Relaxed structures: Fm-3m Co2FeGa(111) on F-43m BN(110)

4 cells of Co2FeGa(111) on 6 of BN(110), with [1-21] along [001]; the film is strained by +4.3% and −4.2% in the plane and −0.1% along its normal. The learned potential PET-MAD placed the film on the substrate, for up to three pairs of terminations. DFT then relaxed up to 6 Å on each side of the interface, with the rest of the substrate held and the rest of the film rigid, and the same atoms of each slab alone.

The interface (66 B, 32 Co, 16 Fe, 16 Ga and 66 N atoms), relaxed in r2SCAN+rVV10:
196
Lattice="0 7.2211 0 -7.6592 0 0 0 0 40.32" pbc="T T F"
N -6.383 2.765 7.019
N -3.83 2.765 7.019
N -1.277 2.765 7.019
N -6.383 6.375 7.019
N -3.83 6.375 7.019
N -1.277 6.375 7.019
B -5.107 3.421 7.238
B -2.554 3.421 7.238
B -0.001 3.421 7.238
B -5.107 7.031 7.238
B -2.554 7.031 7.238
B -0.001 7.031 7.238
B -6.383 1.801 8.242
B -3.83 1.801 8.242
B -1.277 1.801 8.242
B -6.383 5.412 8.242
B -3.83 5.412 8.242
B -1.277 5.412 8.242
N -5.106 0.923 8.259
N -2.553 0.923 8.259
N 0 0.923 8.259
N -5.106 4.534 8.259
N -2.553 4.534 8.259
N 0 4.534 8.259
N -6.383 2.706 9.566
N -3.83 2.706 9.566
N -1.277 2.706 9.566
B -5.106 3.607 9.583
B -2.553 3.607 9.583
B 0 3.607 9.583
N -6.383 6.317 9.566
N -3.83 6.317 9.566
N -1.277 6.317 9.566
B -5.106 7.217 9.583
B -2.553 7.217 9.583
B 0 7.217 9.583
N -5.106 0.903 10.835
N -2.553 0.903 10.835
N 0 0.903 10.835
B -6.383 1.805 10.835
B -3.83 1.805 10.835
B -1.276 1.805 10.835
N -5.106 4.513 10.835
N -2.553 4.513 10.835
N 0 4.513 10.835
B -6.383 5.416 10.835
B -3.83 5.416 10.835
B -1.276 5.416 10.835
B -5.106 0 12.111
B -2.553 0 12.111
B 0 0 12.111
N -6.383 2.708 12.111
N -3.83 2.708 12.111
N -1.276 2.708 12.111
B -5.106 3.611 12.111
B -2.553 3.611 12.111
B 0 3.611 12.111
N -6.383 6.319 12.111
N -3.83 6.319 12.111
N -1.276 6.319 12.111
N -5.106 0.903 13.388
N -2.553 0.903 13.388
N 0 0.903 13.388
B -6.383 1.805 13.388
B -3.83 1.805 13.388
B -1.276 1.805 13.388
N -5.106 4.513 13.388
N -2.553 4.513 13.388
N 0 4.513 13.388
B -6.383 5.416 13.388
B -3.83 5.416 13.388
B -1.276 5.416 13.388
B -5.106 0 14.665
B -2.553 0 14.665
B 0 0 14.665
N -6.383 2.708 14.665
N -3.83 2.708 14.665
N -1.276 2.708 14.665
B -5.106 3.611 14.665
B -2.553 3.611 14.665
B 0 3.611 14.665
N -6.383 6.319 14.665
N -3.83 6.319 14.665
N -1.276 6.319 14.665
N -5.106 0.903 15.941
N -2.553 0.903 15.941
N 0 0.903 15.941
B -6.383 1.805 15.941
B -3.83 1.805 15.941
B -1.276 1.805 15.941
N -5.106 4.513 15.941
N -2.553 4.513 15.941
N 0 4.513 15.941
B -6.383 5.416 15.941
B -3.83 5.416 15.941
B -1.276 5.416 15.941
N -6.382 2.706 17.218
N -3.829 2.707 17.21
N -1.276 2.71 17.206
B -7.657 3.602 17.201
B -5.104 3.605 17.215
B -2.557 3.606 17.213
N -6.381 6.316 17.211
N -3.829 6.317 17.218
N -1.278 6.32 17.206
B -7.655 7.214 17.212
B -5.107 7.216 17.215
B -2.555 7.214 17.203
N -5.105 0.916 18.504
N -2.55 0.931 18.509
N -0.001 0.9 18.487
B -6.385 1.779 18.509
B -3.841 1.821 18.508
B -1.268 1.795 18.492
N -5.11 4.526 18.503
N -2.551 4.514 18.488
N 0 4.539 18.509
B -6.372 5.432 18.509
B -3.829 5.388 18.509
B -1.282 5.407 18.492
B -0.007 3.488 19.581
B -2.545 7.101 19.585
N -6.416 2.733 19.748
N -3.843 2.74 19.742
N -1.251 2.716 19.732
B -5.132 3.561 19.735
B -2.546 3.564 19.748
N -6.366 6.349 19.744
N -3.8 6.349 19.745
N -1.298 6.328 19.731
B -5.082 7.17 19.728
B -0.003 7.175 19.75
Co -0.269 1.599 21.217
Co -2.207 5.199 21.221
Co -4.155 1.553 21.279
Co -5.995 5.163 21.27
Fe -6.061 2.877 21.929
Fe -4.083 6.474 21.916
Fe -2.179 2.925 21.958
Fe -0.302 6.548 21.965
Co -6.002 0.516 22.674
Co -2.228 0.552 22.682
Co -4.132 4.122 22.682
Co -0.264 4.169 22.686
Ga -4.12 1.786 23.634
Ga -0.277 1.756 23.591
Ga -6.021 5.393 23.628
Ga -2.208 5.371 23.596
Co -6.038 3.022 24.376
Co -2.191 3.014 24.375
Co -4.106 6.633 24.374
Co -0.289 6.624 24.376
Fe -6.03 0.639 25.199
Fe -2.197 0.643 25.204
Fe -4.112 4.249 25.199
Fe -0.286 4.254 25.206
Co -4.115 1.879 26.031
Co -0.283 1.881 26.017
Co -6.026 5.49 26.029
Co -2.2 5.492 26.02
Ga -6.028 3.136 26.843
Ga -2.199 3.136 26.843
Ga -4.114 6.747 26.843
Ga -0.284 6.747 26.843
Co -6.028 0.729 27.659
Co -2.199 0.729 27.659
Co -4.114 4.34 27.659
Co -0.284 4.34 27.659
Fe -4.114 1.933 28.474
Fe -0.284 1.933 28.474
Fe -6.028 5.543 28.474
Fe -2.199 5.543 28.474
Co -6.028 3.136 29.29
Co -2.199 3.136 29.29
Co -4.114 6.747 29.29
Co -0.284 6.747 29.29
Ga -6.028 0.729 30.105
Ga -2.199 0.729 30.105
Ga -4.114 4.34 30.105
Ga -0.284 4.34 30.105
Co -4.114 1.933 30.921
Co -0.284 1.933 30.921
Co -6.028 5.543 30.921
Co -2.199 5.543 30.921
Fe -6.028 3.136 31.736
Fe -2.199 3.136 31.736
Fe -4.114 6.747 31.736
Fe -0.284 6.747 31.736
Co -6.028 0.729 32.552
Co -2.199 0.729 32.552
Co -4.114 4.34 32.552
Co -0.284 4.34 32.552
Ga -4.114 1.933 33.367
Ga -0.284 1.933 33.367
Ga -6.028 5.543 33.367
Ga -2.199 5.543 33.367

The strained slab of Fm-3m Co2FeGa(111) alone (32 Co, 16 Fe and 16 Ga atoms), relaxed in r2SCAN+rVV10:
64
Lattice="0 7.2211 0 -7.6592 0 0 0 0 25.6" pbc="T T F"
Co -4.122 1.216 6.725
Co -0.293 1.216 6.725
Co -6.037 4.827 6.725
Co -2.208 4.827 6.725
Fe -6.026 2.471 7.566
Fe -2.197 2.471 7.566
Fe -4.112 6.082 7.566
Fe -0.282 6.082 7.566
Co -6.021 0.102 8.17
Co -2.192 0.102 8.17
Co -4.106 3.712 8.17
Co -0.277 3.712 8.17
Ga -4.111 1.342 9.137
Ga -0.281 1.342 9.137
Ga -6.025 4.952 9.137
Ga -2.196 4.952 9.137
Co -6.026 2.598 9.931
Co -2.196 2.598 9.931
Co -4.111 6.209 9.931
Co -0.282 6.209 9.931
Fe -6.026 0.219 10.748
Fe -2.196 0.219 10.748
Fe -4.111 3.83 10.748
Fe -0.282 3.83 10.748
Co -4.111 1.454 11.56
Co -0.281 1.454 11.56
Co -6.026 5.065 11.56
Co -2.196 5.065 11.56
Ga -6.026 2.711 12.392
Ga -2.196 2.711 12.392
Ga -4.111 6.321 12.392
Ga -0.281 6.321 12.392
Co -6.026 0.304 13.208
Co -2.196 0.304 13.208
Co -4.111 3.914 13.208
Co -0.281 3.914 13.208
Fe -4.111 1.507 14.023
Fe -0.281 1.507 14.023
Fe -6.026 5.118 14.023
Fe -2.196 5.118 14.023
Co -6.026 2.711 14.839
Co -2.196 2.711 14.839
Co -4.111 6.321 14.839
Co -0.281 6.321 14.839
Ga -6.026 0.304 15.654
Ga -2.196 0.304 15.654
Ga -4.111 3.914 15.654
Ga -0.281 3.914 15.654
Co -4.111 1.507 16.47
Co -0.281 1.507 16.47
Co -6.026 5.118 16.47
Co -2.196 5.118 16.47
Fe -6.026 2.711 17.285
Fe -2.196 2.711 17.285
Fe -4.111 6.321 17.285
Fe -0.281 6.321 17.285
Co -6.026 0.304 18.101
Co -2.196 0.304 18.101
Co -4.111 3.914 18.101
Co -0.281 3.914 18.101
Ga -4.111 1.507 18.916
Ga -0.281 1.507 18.916
Ga -6.026 5.118 18.916
Ga -2.196 5.118 18.916
